Relaxed structures: Ag2ZnSiS4

In Ag2ZnSiS4, every Si atom was replaced by Ge or Sn. Each began in the structure of Ag2ZnSiS4, and the atoms and the lattice relaxed within its symmetry.

Ag2ZnGeS4 (I-4), held on the lattice of Ag2ZnSiS4, relaxed in r2SCAN:
{"group": "I-4", "cell": {"a": 5.706, "c": 10.21}, "sites": [["Ag", "2a", 0, 0, 0], ["Ag", "2d", 0, 0.5, 0.75], ["Ge", "2c", 0, 0.5, 0.25], ["S", "8g", 0.2114, 0.2591, 0.3729], ["Zn", "2b", 0, 0, 0.5]]}

Ag2ZnGeS4 (I-4), held on the lattice of Ag2ZnSiS4, relaxed in PBEsol:
{"group": "I-4", "cell": {"a": 5.599, "c": 10.287}, "sites": [["Ag", "2a", 0, 0, 0], ["Ag", "2d", 0, 0.5, 0.75], ["Ge", "2c", 0, 0.5, 0.25], ["S", "8g", 0.2181, 0.257, 0.3735], ["Zn", "2b", 0, 0, 0.5]]}

Ag2ZnGeS4 (I-4), held on the lattice of Ag2ZnSiS4, relaxed in HSE06:
{"group": "I-4", "cell": {"a": 5.72, "c": 10.306}, "sites": [["Ag", "2a", 0, 0, 0], ["Ag", "2d", 0, 0.5, 0.75], ["Ge", "2c", 0, 0.5, 0.25], ["S", "8g", 0.2106, 0.2608, 0.3722], ["Zn", "2b", 0, 0, 0.5]]}
